Relaxed point defects in GeNaCa3Se3 (I-43m)

Each is one defect in a periodic cell, named by the atoms that it adds and removes. Nearby atoms may have rearranged, and its site needn't be the most stable one. Unless it was free, the lattice is the bulk crystal's, which may come from another functional.

One Se vacancy (Ca24Ge8Na8Se23), relaxed in r2SCAN:
63
Lattice="0 0 -11.8704 0 11.8704 0 11.8704 11.8704 -11.8704" pbc="T T T"
Se 10.314 16.433 -22.177
Na 10.099 13.623 -21.949
Se 7.488 10.484 -19.328
Se 10.484 19.358 -19.328
Ca 7.354 13.349 -19.208
Ca 10.366 16.372 -19.216
Ca 10.422 10.422 -19.051
Se 10.32 13.384 -19.143
Ge 6.821 16.87 -18.681
Ge 6.814 6.814 -16.845
Ca 7.28 10.286 -16.381
Ca 4.557 13.393 -16.398
Ca 10.286 19.15 -16.381
Ca 10.513 13.318 -16.258
Se 10.513 16.241 -16.25
Se 7.547 13.162 -16.249
Na 7.727 15.958 -16.001
Na 10.098 10.098 -14.057
Na 1.825 1.825 -13.675
Ca 4.534 4.534 -13.386
Ca 7.351 7.351 -13.377
Se 7.314 10.305 -13.419
Se 4.602 13.43 -13.43
Se 10.305 19.184 -13.419
Ca 4.442 10.467 -13.276
Ca 7.476 13.257 -13.279
Ca 10.467 16.312 -13.276
Se 4.372 7.501 -13.233
Se 7.501 16.242 -13.233
Ge 10.94 12.771 -12.897
Ge 10.922 10.922 -11.122
Ge 0.884 0.884 -11.049
Ca 1.411 4.446 -10.469
Se 4.379 4.379 -10.512
Se 7.474 7.474 -10.494
Ca 7.451 10.44 -10.459
Ca 4.446 13.281 -10.469
Ca 10.44 19.321 -10.459
Ca 4.509 7.346 -10.374
Ca 7.346 16.38 -10.374
Se 1.537 7.316 -10.306
Se 4.562 10.314 -10.306
Se 7.316 13.408 -10.306
Na 1.753 10.099 -10.078
Na 4.124 4.124 -7.736
Na 7.708 7.708 -7.709
Se 1.352 4.382 -7.499
Se 4.382 13.223 -7.499
Ca 1.408 1.408 -7.428
Ca 1.479 7.354 -7.338
Se 1.513 10.32 -7.272
Ca 4.501 10.366 -7.346
Ge 5 6.821 -6.811
Ge 4.985 4.985 -4.993
Se 1.596 1.596 -4.578
Ca 1.523 4.557 -4.528
Se 1.292 7.547 -4.378
Ca 1.447 10.513 -4.388
Se 4.37 10.513 -4.38
Na 4.087 7.727 -4.131
Se 1.559 4.602 -1.56
Ca 1.387 7.476 -1.409
Ge 0.901 10.94 -1.026
